Relaxed structures from a DFT study of interstitial Na near the interface of SiO2 on Si3N4

They can include metastable forms and reference structures, such as a clean host or a free molecule. Learned potentials proposed many of the starting structures, and made any amorphous part.

A periodic cell (H11N81NaO75Si97, charge +1), relaxed in r2SCAN:
265
Lattice="11.3 0 0 0 11.3 0 0.0291 0.0511 25.4063" pbc="T T T"
O 6.311 10.155 0.144
O 9.046 5.889 0.342
N 1.754 6.41 0.299
Si 6.884 8.64 0.256
Si 3.218 9.735 0.302
O 10.53 10.591 0.313
N 10.726 7.855 0.412
Si 9.602 2.18 0.669
O 11.084 2.891 0.834
O 5 5.94 0.804
N 4.186 8.37 0.816
N 1.681 9.251 0.869
Si 1.174 1.96 1.02
Si 6.117 4.809 1.107
N 3.772 11.151 1.087
N 8.326 3.087 1.293
Si 3.487 3.816 1.325
Si 5.506 10.922 1.284
Si 9.976 6.678 1.454
N 6.261 1.052 1.621
O 2.554 2.527 1.636
N 9.244 0.831 1.814
N 5.091 3.524 1.753
N 6.627 7.969 1.834
Si 10.618 11.109 1.887
N 11.181 5.515 1.983
Si 1.53 6.133 1.958
Si 7.77 1.592 2.09
N 0.667 0.876 2.203
N 2.703 4.949 2.317
N 7.133 5.29 2.425
Si 5.029 8.423 2.384
Si 1.312 9.185 2.571
Si 5.519 2.16 2.744
Si 8.049 3.892 2.805
N 10.986 9.754 2.846
N 5.207 10.063 2.8
N 9.137 7.141 2.918
Si 3.756 11.022 2.891
Si 7.38 6.936 2.975
H 10.267 9.056 2.999
N 1.48 7.532 3.058
N 7.083 2.552 3.416
Si 10.976 4.621 3.463
H 3.624 6.888 3.476
N 2.382 10.179 3.505
N 4.302 1.269 3.636
N 0.874 3.424 3.716
N 9.494 3.848 3.743
N 4.404 7.488 3.692
Si 0.702 1.692 3.828
Si 2.382 4.238 3.848
H 9.723 1.882 4.114
N 10.455 1.264 4.428
N 11.163 6.002 4.624
Si 9.657 6.726 4.56
N 6.82 7.385 4.593
N 2.421 5.667 4.721
Si 1.35 6.919 4.726
N 1.953 1.137 4.892
N 3.429 3.522 4.989
Si 3.517 1.859 5.116
N 8.436 5.559 5.111
Si 1.888 10.709 5.1
H 7.409 2.462 5.221
Si 5.235 7.21 5.174
Si 9.026 4.024 5.471
N 0.321 10.4 5.664
Si 10.275 0.303 5.779
Si 7.782 6.846 5.938
N 9.267 7.777 5.864
N 8.066 2.71 5.968
Si 3.305 4.987 5.965
N 4.865 5.662 6.022
N 1.849 7.699 6.207
N 3.073 10.14 6.231
N 8.913 10.677 6.274
H 10.853 5.007 6.392
H 5.552 10.677 6.401
N 5.061 8.277 6.562
N 4.171 1.532 6.685
N 10.171 4.309 6.663
Si 3.351 8.523 6.805
Si 9.293 9.085 6.912
Si 4.285 11.127 6.968
N 10.741 0.855 7.301
N 2.269 5.166 7.367
Si 5.788 5.266 7.444
N 7 6.55 7.408
Si 0.359 10.639 7.376
Si 7.468 2.485 7.562
N 6.061 3.54 7.65
Si 1.818 6.79 7.746
N 7.694 9.159 7.754
Si 7.978 10.898 7.757
N 6.793 0.868 7.918
Si 6.326 8.135 7.871
N 10.761 9.288 7.953
N 1.633 0.205 8.146
Si 4.672 2.548 8.096
N 0.584 3.156 8.271
Si 10.251 3.793 8.257
N 3.159 7.685 8.325
Si 0.53 1.492 8.412
N 8.927 2.711 8.511
Si 1.954 4.062 8.637
N 4.218 10.837 8.693
N 3.263 3.086 8.885
N 4.894 5.541 8.856
N 0.572 6.949 8.943
Si 5.662 0.367 9.243
N 8.879 11.17 9.192
Si 0.236 8.606 9.31
Si 2.595 10.963 9.44
Si 4.289 7.015 9.453
N 5.609 8.146 9.474
Si 9.402 1.467 9.605
N 10.215 4.855 9.599
H 5.262 4.981 9.618
N 5.096 1.857 9.713
N 1.693 9.544 9.874
N 11.088 1.269 9.974
H 9.365 4.828 10.146
N 1.705 4.832 10.168
Si 0.24 5.738 10.214
N 6.468 10.645 10.3
Si 3.567 2.297 10.426
N 2.414 0.991 10.672
Si 8.053 11.177 10.685
N 10.897 8.689 10.896
Si 5.86 9.141 10.856
N 8.432 1.581 10.994
N 3.854 6.5 11.043
H 8.788 7.052 11.049
Si 0.648 0.864 11.382
Si 2.921 5.024 11.361
Si 1.169 9.215 11.476
N 3.673 3.481 11.715
N 11.159 6.253 11.846
Si 9.966 7.545 11.776
O 7.035 8.742 11.939
N 4.457 9.189 11.918
N 8.706 10.754 12.239
Si 3.757 7.649 12.327
N 0.945 10.681 12.286
N 2.027 8.015 12.411
Si 9.081 1.17 12.504
N 10.781 1.602 12.602
O 2.223 5.413 12.789
O 5.616 4.755 12.929
Si 1.143 6.613 12.945
Si 7.433 9.944 13.009
N 6.087 11.075 13.04
Si 4.541 3.55 13.255
N 9.62 8.17 13.331
Si 4.604 10.263 13.323
H 10.189 8.989 13.526
O 3.256 11.148 13.535
O 5.422 2.256 13.597
O 8.052 1.633 13.697
N 4.655 7.065 13.759
Si 1.695 10.755 13.813
Si 6.012 5.976 13.918
O 7.463 6.762 13.91
Si 6.512 1.153 13.97
Si 0.119 1.899 14.137
O 1.221 3.073 14.167
O 0.832 6.878 14.527
Si 8.42 7.955 14.531
O 0.896 0.565 14.641
O 3.617 3.76 14.619
O 1.521 9.429 14.689
N 7.572 9.452 14.657
N 4.843 9.563 14.908
O 10.277 2.231 15.212
O 6.186 5.172 15.331
Si 4.516 7.933 15.251
Si 2.261 3.292 15.405
O 6.389 0.54 15.485
Si 1.53 8.02 15.464
Si 6.289 10.198 15.636
O 3.05 7.631 15.846
O 9.131 7.788 15.973
O 2.441 1.871 16.229
O 5.641 7.423 16.334
O 1.526 4.354 16.446
Si 6.337 5.992 16.713
Si 10.251 2.011 16.805
O 10.509 5.794 16.822
O 0.81 8.238 16.889
O 8.759 1.556 17.158
Si 9.312 6.798 17.232
O 6.185 9.96 17.249
O 0.092 0.974 17.267
O 7.835 6.11 17.33
Si 1.699 0.902 17.354
Si 0.217 4.669 17.393
O 1.974 10.579 17.477
O 10.585 3.373 17.581
O 5.481 5.171 17.772
Si 1.215 9.263 18.091
O 4.702 2.807 18.321
Si 7.981 1.801 18.54
O 7.29 3.267 18.591
Si 5.847 10.777 18.609
O 4.39 0.17 18.724
O 6.848 0.711 18.726
O 2.275 1.586 18.715
Si 5.811 3.923 18.723
O 9.679 7.509 18.663
O 11.094 9.722 18.734
O 0.616 5.124 18.886
Si 3.849 1.657 19.079
O 2.084 8.406 19.196
Si 9.985 8.852 19.533
O 9.062 1.516 19.709
O 8.567 9.587 19.772
O 6.03 9.848 19.935
O 5.724 4.6 20.19
O 3.831 6.559 20.201
Si 0.751 4.978 20.479
Si 2.504 7.474 20.469
O 3.969 2.137 20.622
O 1.834 3.799 20.722
Si 7.37 9.85 20.846
O 1.321 6.437 20.948
O 10.612 8.749 21.046
Si 4.831 5.611 21.076
Si 8.966 0.989 21.231
O 10.664 4.545 21.285
Si 3.156 3.238 21.464
O 7.668 11.329 21.498
O 10.245 0.078 21.617
O 2.889 8.456 21.716
O 8.953 2.408 22.041
O 3.973 4.55 21.976
O 5.778 6.537 21.984
O 7.274 8.717 22.008
Si 10.839 9.962 22.124
Si 10.037 3.543 22.427
O 1.116 10.269 22.376
O 2.69 2.398 22.749
Si 6.799 7.417 22.862
O 11.278 2.702 23.033
Si 2.193 9.208 22.951
O 8.077 6.48 23.263
O 10.124 9.456 23.486
Si 1.455 2.85 23.631
O 9.355 4.355 23.697
O 1.514 4.556 23.755
O 1.282 8.135 23.778
O 3.712 6.559 24.002
O 3.222 9.824 24.058
Si 8.285 5.373 24.427
N 6.135 7.795 24.4
Si 2.624 5.481 24.557
H 9.472 1.775 24.697
O 1.546 1.809 24.868
O 6.906 4.76 25.031
Na 11.071 4.92 25.082
Si 4.73 7.186 25.143
Si 9.972 9.277 25.076
O 3.428 4.221 25.173
Si 1.087 7.983 25.368
O 8.463 8.886 25.389

A periodic cell (H11N81NaO75Si97, charge +1), relaxed in HSE06:
265
Lattice="11.3 0 0 0 11.3 0 0.0291 0.0511 25.4063" pbc="T T T"
Si 1.049 7.937 -0.002
O 6.294 10.141 0.141
Si 6.865 8.627 0.261
Si 3.218 9.721 0.325
O 10.504 10.594 0.312
O 9.015 5.901 0.366
N 1.795 6.471 0.357
N 10.713 7.851 0.416
Si 9.633 2.262 0.706
O 5.001 5.908 0.784
N 4.196 8.361 0.819
N 1.673 9.264 0.881
O 11.082 2.959 0.955
Si 1.15 2.032 1.074
Si 6.132 4.788 1.092
N 3.775 11.14 1.092
N 8.297 3.105 1.295
Si 3.482 3.828 1.335
Si 5.507 10.911 1.291
Si 10.01 6.613 1.435
N 6.267 1.038 1.621
O 2.561 2.538 1.679
N 5.093 3.509 1.724
N 9.26 0.874 1.812
N 6.627 7.96 1.836
Si 10.62 11.137 1.886
N 11.206 5.508 2.012
Si 1.527 6.132 1.985
Si 7.772 1.601 2.077
N 0.676 0.883 2.215
N 2.716 4.959 2.34
N 7.118 5.283 2.426
Si 5.034 8.416 2.391
Si 1.302 9.193 2.587
Si 5.519 2.152 2.731
Si 8.037 3.894 2.817
N 10.977 9.769 2.837
N 5.204 10.056 2.803
N 9.15 7.112 2.903
Si 3.754 11.021 2.894
Si 7.393 6.921 2.967
H 10.261 9.065 2.972
N 1.472 7.543 3.083
N 7.076 2.545 3.413
Si 10.981 4.614 3.471
H 3.617 6.892 3.48
N 2.381 10.183 3.514
N 4.306 1.265 3.635
N 0.876 3.417 3.739
N 9.491 3.842 3.747
N 4.404 7.483 3.694
Si 0.706 1.687 3.838
Si 2.38 4.232 3.855
H 9.734 1.89 4.124
N 10.459 1.265 4.439
Si 9.654 6.714 4.545
N 11.16 5.993 4.645
N 6.819 7.378 4.582
N 2.414 5.661 4.73
Si 1.343 6.913 4.737
N 1.96 1.134 4.902
N 3.429 3.518 4.996
Si 3.523 1.856 5.114
N 8.429 5.553 5.102
Si 1.891 10.71 5.109
H 7.415 2.454 5.211
Si 5.239 7.199 5.169
Si 9.024 4.022 5.469
N 0.322 10.403 5.67
Si 10.277 0.299 5.781
N 9.261 7.771 5.849
Si 7.781 6.845 5.925
N 8.062 2.707 5.964
Si 3.306 4.983 5.965
N 4.867 5.656 6.019
N 1.857 7.689 6.217
N 3.07 10.133 6.24
N 8.916 10.671 6.273
H 10.831 5.017 6.387
H 5.55 10.659 6.423
N 5.061 8.267 6.557
N 4.176 1.524 6.684
N 10.159 4.315 6.667
Si 3.353 8.515 6.805
Si 9.291 9.077 6.9
Si 4.28 11.122 6.974
N 10.73 0.844 7.313
N 2.28 5.161 7.372
Si 5.79 5.262 7.435
N 6.998 6.546 7.396
Si 0.349 10.63 7.38
Si 7.466 2.481 7.557
N 6.061 3.535 7.65
Si 1.831 6.783 7.749
N 7.69 9.152 7.737
Si 7.975 10.888 7.747
N 6.791 0.862 7.916
Si 6.325 8.127 7.855
N 10.756 9.275 7.95
N 1.628 0.2 8.138
Si 4.676 2.539 8.09
N 0.584 3.151 8.267
Si 10.251 3.789 8.254
N 3.166 7.682 8.329
Si 0.53 1.487 8.409
N 8.927 2.706 8.506
Si 1.956 4.055 8.631
N 4.211 10.836 8.698
N 3.264 3.078 8.879
N 4.903 5.535 8.851
N 0.583 6.942 8.942
Si 5.66 0.362 9.236
N 8.875 11.154 9.183
Si 0.239 8.596 9.3
Si 4.3 7.008 9.444
Si 2.589 10.963 9.431
N 5.619 8.138 9.464
Si 9.407 1.45 9.58
N 10.222 4.85 9.598
H 5.274 4.975 9.609
N 5.092 1.85 9.707
N 1.689 9.541 9.863
N 11.087 1.258 9.966
H 9.376 4.824 10.146
N 1.711 4.825 10.163
Si 0.248 5.733 10.206
N 6.467 10.641 10.296
Si 3.562 2.289 10.414
N 2.405 0.987 10.664
Si 8.052 11.172 10.673
Si 5.873 9.131 10.842
N 10.905 8.674 10.891
N 8.44 1.568 10.975
N 3.865 6.487 11.035
H 8.8 7.031 11.043
Si 2.928 5.016 11.35
Si 0.651 0.851 11.365
Si 1.173 9.205 11.462
N 3.671 3.471 11.708
N 11.172 6.247 11.842
Si 9.975 7.53 11.768
O 7.055 8.738 11.92
N 4.478 9.163 11.913
N 8.711 10.751 12.227
Si 3.766 7.631 12.316
N 0.949 10.67 12.271
N 2.041 8.013 12.403
Si 9.085 1.164 12.484
N 10.79 1.587 12.59
O 2.237 5.414 12.779
O 5.607 4.736 12.939
Si 1.157 6.612 12.933
Si 7.446 9.933 12.994
N 6.096 11.056 13.031
Si 4.532 3.529 13.248
N 9.617 8.158 13.321
Si 4.62 10.235 13.309
H 10.176 8.983 13.511
O 3.27 11.111 13.513
O 5.414 2.237 13.588
O 8.047 1.634 13.666
N 4.657 7.05 13.757
Si 1.708 10.742 13.788
Si 6.516 1.142 13.948
Si 6.011 5.96 13.915
O 7.458 6.749 13.9
Si 0.12 1.878 14.126
O 1.179 3.087 14.201
O 0.843 6.88 14.516
Si 8.416 7.94 14.516
O 0.944 0.573 14.617
O 3.601 3.727 14.61
N 7.58 9.441 14.645
O 1.509 9.431 14.682
N 4.858 9.546 14.897
O 10.259 2.144 15.199
Si 4.521 7.92 15.243
O 6.2 5.164 15.329
Si 2.248 3.29 15.411
O 6.404 0.531 15.464
Si 1.535 8.025 15.451
Si 6.297 10.193 15.616
O 3.052 7.64 15.835
O 9.116 7.762 15.964
O 2.426 1.883 16.256
O 5.63 7.402 16.338
O 1.536 4.369 16.452
Si 6.33 5.976 16.712
Si 10.255 1.976 16.793
O 10.506 5.801 16.86
O 0.825 8.246 16.885
O 8.771 1.53 17.178
Si 9.293 6.794 17.235
O 6.178 9.967 17.235
O 0.1 0.958 17.283
O 7.821 6.106 17.348
Si 1.706 0.899 17.374
Si 0.217 4.658 17.383
O 10.587 3.36 17.524
O 1.984 10.575 17.498
O 5.478 5.131 17.755
Si 1.239 9.25 18.094
O 4.698 2.793 18.4
Si 7.984 1.784 18.548
O 7.292 3.247 18.59
Si 5.852 10.766 18.605
O 6.856 0.692 18.731
O 2.281 1.566 18.741
Si 5.819 3.911 18.735
O 9.653 7.522 18.669
O 4.399 0.157 18.76
O 11.128 9.697 18.774
O 0.612 5.067 18.893
Si 3.845 1.633 19.137
O 2.106 8.381 19.193
Si 9.979 8.859 19.532
O 9.052 1.51 19.729
O 8.584 9.611 19.795
O 6.047 9.828 19.927
O 5.767 4.623 20.182
O 3.834 6.544 20.243
Si 0.776 4.942 20.476
Si 2.514 7.464 20.475
O 3.936 2.083 20.689
O 1.865 3.796 20.741
O 1.29 6.439 20.935
Si 7.369 9.853 20.857
Si 4.863 5.596 21.093
O 10.579 8.727 21.08
Si 8.95 0.999 21.252
O 10.681 4.611 21.333
Si 3.165 3.221 21.524
O 7.655 11.331 21.513
O 10.219 0.07 21.643
O 2.853 8.443 21.728
O 8.964 2.421 22.046
O 4.021 4.523 21.972
O 5.826 6.515 21.991
O 7.292 8.704 22.006
Si 10.826 9.979 22.154
O 1.102 10.251 22.384
Si 10.056 3.542 22.463
Na 10.546 6.862 22.545
O 2.677 2.466 22.838
Si 6.816 7.411 22.885
O 11.309 2.691 22.976
Si 2.174 9.191 22.976
O 8.144 6.519 23.286
O 10.135 9.385 23.496
Si 1.42 2.951 23.692
O 9.368 4.393 23.665
O 1.446 4.641 23.748
O 1.237 8.112 23.783
O 3.676 6.547 24.017
O 3.198 9.796 24.075
N 6.125 7.773 24.402
Si 8.325 5.361 24.46
Si 2.549 5.504 24.601
H 9.545 1.861 24.727
O 1.484 1.898 24.915
O 6.919 4.763 25.008
Si 4.71 7.161 25.147
Si 9.955 9.271 25.113
O 3.34 4.224 25.188
O 8.437 8.893 25.356

A periodic cell (H11N81NaO75Si97, net moment 1 μB), relaxed in HSE06:
265
Lattice="11.3 0 0 0 11.3 0 0.0291 0.0511 25.4063" pbc="T T T"
Si 1.054 7.912 0.003
O 6.298 10.108 0.128
Si 6.873 8.597 0.256
Si 3.228 9.684 0.331
O 10.522 10.567 0.308
O 9.021 5.89 0.361
N 1.793 6.445 0.355
N 10.717 7.824 0.408
Si 9.645 2.232 0.704
O 5.017 5.872 0.769
N 4.207 8.322 0.807
O 11.096 2.932 0.931
N 1.685 9.227 0.892
Si 1.165 2.007 1.067
Si 6.147 4.755 1.094
N 3.787 11.101 1.089
N 8.314 3.08 1.296
Si 5.519 10.877 1.287
Si 3.489 3.814 1.352
Si 10.017 6.591 1.443
N 6.283 1.006 1.605
O 2.57 2.518 1.67
N 5.105 3.477 1.714
N 9.273 0.842 1.8
N 6.641 7.919 1.819
Si 10.64 11.11 1.888
N 11.209 5.483 2.011
Si 1.531 6.108 1.992
Si 7.784 1.572 2.073
N 0.69 0.859 2.203
N 2.726 4.955 2.346
N 7.132 5.256 2.425
Si 5.047 8.369 2.381
Si 1.32 9.144 2.608
Si 5.526 2.115 2.726
Si 8.049 3.866 2.824
N 10.995 9.736 2.833
N 5.221 10.008 2.788
N 9.163 7.1 2.901
Si 3.771 10.968 2.893
Si 7.407 6.897 2.976
H 10.27 9.047 2.995
N 1.499 7.495 3.102
N 7.086 2.511 3.405
Si 10.995 4.598 3.486
H 3.66 6.805 3.46
N 2.394 10.144 3.521
N 4.334 1.192 3.61
N 0.894 3.405 3.733
N 4.411 7.442 3.676
Si 0.721 1.677 3.828
N 9.498 3.832 3.757
Si 2.414 4.224 3.871
H 9.76 1.92 4.135
N 10.466 1.256 4.418
N 11.177 5.974 4.647
Si 9.676 6.711 4.551
N 6.824 7.389 4.57
N 2.453 5.58 4.833
Si 1.399 6.843 4.773
N 1.973 1.114 4.871
N 3.537 3.464 4.856
Si 3.546 1.821 5.064
N 8.433 5.564 5.089
Si 1.894 10.698 5.111
H 7.436 2.432 5.221
Si 5.238 7.175 5.164
Si 9.018 4.032 5.479
N 0.319 10.416 5.671
Si 10.276 0.313 5.778
N 9.272 7.782 5.843
Si 7.784 6.858 5.918
N 8.083 2.699 5.968
N 4.906 5.651 5.989
Si 3.404 4.797 6.077
N 1.85 7.7 6.216
N 3.064 10.138 6.253
N 8.917 10.684 6.271
H 10.82 5.038 6.416
H 5.535 10.652 6.444
N 5.054 8.263 6.544
N 4.164 1.529 6.647
N 10.13 4.351 6.69
Si 3.35 8.514 6.801
Si 9.291 9.092 6.896
Si 4.269 11.144 6.982
N 10.726 0.865 7.307
N 2.22 5.185 7.407
Si 5.798 5.267 7.415
N 7.009 6.57 7.392
Si 0.35 10.655 7.38
Si 7.461 2.493 7.564
N 6.114 3.569 7.66
N 7.69 9.168 7.732
Si 7.969 10.904 7.747
Si 1.815 6.795 7.752
Si 6.321 8.14 7.84
N 6.797 0.875 7.898
Si 4.558 2.732 7.952
N 10.752 9.302 7.953
N 1.617 0.229 8.147
N 0.53 3.179 8.3
Si 10.215 3.82 8.277
N 3.154 7.702 8.334
Si 0.516 1.515 8.412
N 8.921 2.716 8.52
Si 1.898 4.093 8.659
N 4.2 10.878 8.706
N 4.92 5.558 8.846
N 3.165 3.076 8.909
N 0.57 6.979 8.962
Si 5.638 0.458 9.21
N 8.863 11.169 9.193
Si 0.232 8.628 9.306
Si 4.296 7.022 9.432
Si 2.588 10.994 9.435
N 5.607 8.17 9.454
Si 9.403 1.463 9.586
N 5.073 1.948 9.648
N 10.182 4.901 9.61
H 5.302 5.001 9.601
N 1.682 9.572 9.872
N 11.081 1.262 9.975
N 1.661 4.848 10.204
H 9.338 4.869 10.162
Si 0.218 5.772 10.216
N 6.424 10.711 10.295
Si 3.561 2.31 10.397
N 2.409 0.992 10.69
Si 8.02 11.207 10.669
Si 5.845 9.186 10.815
N 10.896 8.711 10.899
N 8.433 1.596 10.981
N 3.849 6.505 11.03
H 8.784 7.077 11.051
Si 0.66 0.865 11.364
Si 2.904 5.034 11.355
Si 1.167 9.231 11.466
N 3.652 3.49 11.717
Si 9.964 7.571 11.771
N 11.148 6.282 11.859
O 7.027 8.778 11.9
N 4.46 9.19 11.912
N 8.688 10.775 12.224
Si 3.755 7.652 12.305
N 0.935 10.688 12.289
N 2.031 8.038 12.416
Si 9.076 1.181 12.483
N 10.78 1.6 12.597
O 2.228 5.444 12.794
O 5.606 4.754 12.936
Si 1.143 6.638 12.936
Si 7.424 9.957 12.984
N 6.076 11.078 13.047
Si 4.521 3.55 13.238
N 9.608 8.2 13.326
Si 4.601 10.254 13.308
H 10.145 9.042 13.5
O 3.256 11.131 13.538
O 5.408 2.265 13.602
O 8.04 1.649 13.676
N 4.655 7.07 13.753
Si 1.694 10.759 13.799
Si 6.007 5.983 13.903
O 7.455 6.774 13.893
Si 6.506 1.165 13.954
Si 0.111 1.892 14.126
O 1.175 3.097 14.203
O 0.826 6.899 14.524
Si 8.407 7.968 14.511
O 0.928 0.588 14.635
O 3.598 3.75 14.615
N 7.565 9.462 14.64
O 1.496 9.453 14.704
N 4.843 9.561 14.901
O 10.258 2.171 15.209
Si 4.513 7.934 15.238
O 6.205 5.186 15.318
Si 2.246 3.302 15.406
O 6.392 0.552 15.474
Si 1.526 8.038 15.452
Si 6.285 10.212 15.608
O 3.044 7.65 15.833
O 9.101 7.776 15.964
O 2.429 1.896 16.257
O 5.613 7.412 16.345
O 1.524 4.373 16.456
Si 6.323 5.988 16.705
Si 10.255 1.987 16.798
O 10.492 5.804 16.857
O 0.824 8.247 16.894
O 8.776 1.523 17.184
Si 9.284 6.804 17.229
O 6.181 9.975 17.231
O 0.101 0.972 17.291
Si 1.707 0.907 17.368
Si 0.207 4.665 17.383
O 7.81 6.121 17.353
O 10.576 3.369 17.541
O 1.982 10.582 17.501
O 5.479 5.124 17.741
Si 1.241 9.254 18.097
O 4.708 2.784 18.386
Si 7.988 1.779 18.553
O 7.298 3.244 18.588
Si 5.856 10.763 18.604
O 6.856 0.693 18.741
O 2.288 1.566 18.738
Si 5.824 3.906 18.721
O 9.652 7.525 18.664
O 4.402 0.151 18.761
O 11.131 9.7 18.782
O 0.605 5.079 18.892
Si 3.852 1.63 19.129
O 2.108 8.385 19.198
Si 9.983 8.856 19.534
O 9.055 1.502 19.734
O 8.589 9.611 19.796
O 6.053 9.822 19.925
O 5.766 4.618 20.168
O 3.836 6.54 20.235
Si 0.779 4.939 20.474
Si 2.517 7.461 20.475
O 3.947 2.085 20.678
O 1.873 3.794 20.725
O 1.295 6.434 20.936
Si 7.374 9.843 20.859
Si 4.866 5.591 21.082
O 10.581 8.712 21.079
Si 8.956 0.988 21.257
O 10.69 4.599 21.332
Si 3.169 3.218 21.515
O 7.659 11.321 21.517
O 10.223 0.054 21.643
O 2.86 8.432 21.73
O 8.975 2.409 22.049
O 4.026 4.518 21.961
O 5.836 6.507 21.972
O 7.301 8.688 22
Si 10.831 9.961 22.156
O 1.108 10.233 22.381
Si 10.07 3.529 22.466
Na 10.569 6.855 22.587
O 2.684 2.454 22.823
Si 6.827 7.391 22.88
O 11.324 2.673 22.965
Si 2.178 9.173 22.982
O 8.152 6.493 23.274
O 10.143 9.363 23.493
Si 1.433 2.932 23.692
O 9.387 4.382 23.664
O 1.457 4.621 23.738
O 1.241 8.093 23.784
O 3.681 6.517 24.012
O 3.201 9.776 24.077
N 6.133 7.745 24.39
Si 8.334 5.343 24.461
Si 2.552 5.481 24.608
H 9.546 1.839 24.721
O 1.502 1.872 24.904
O 6.934 4.733 25.001
Si 4.722 7.127 25.139
Si 9.964 9.248 25.115
O 3.337 4.2 25.198
O 8.442 8.874 25.335
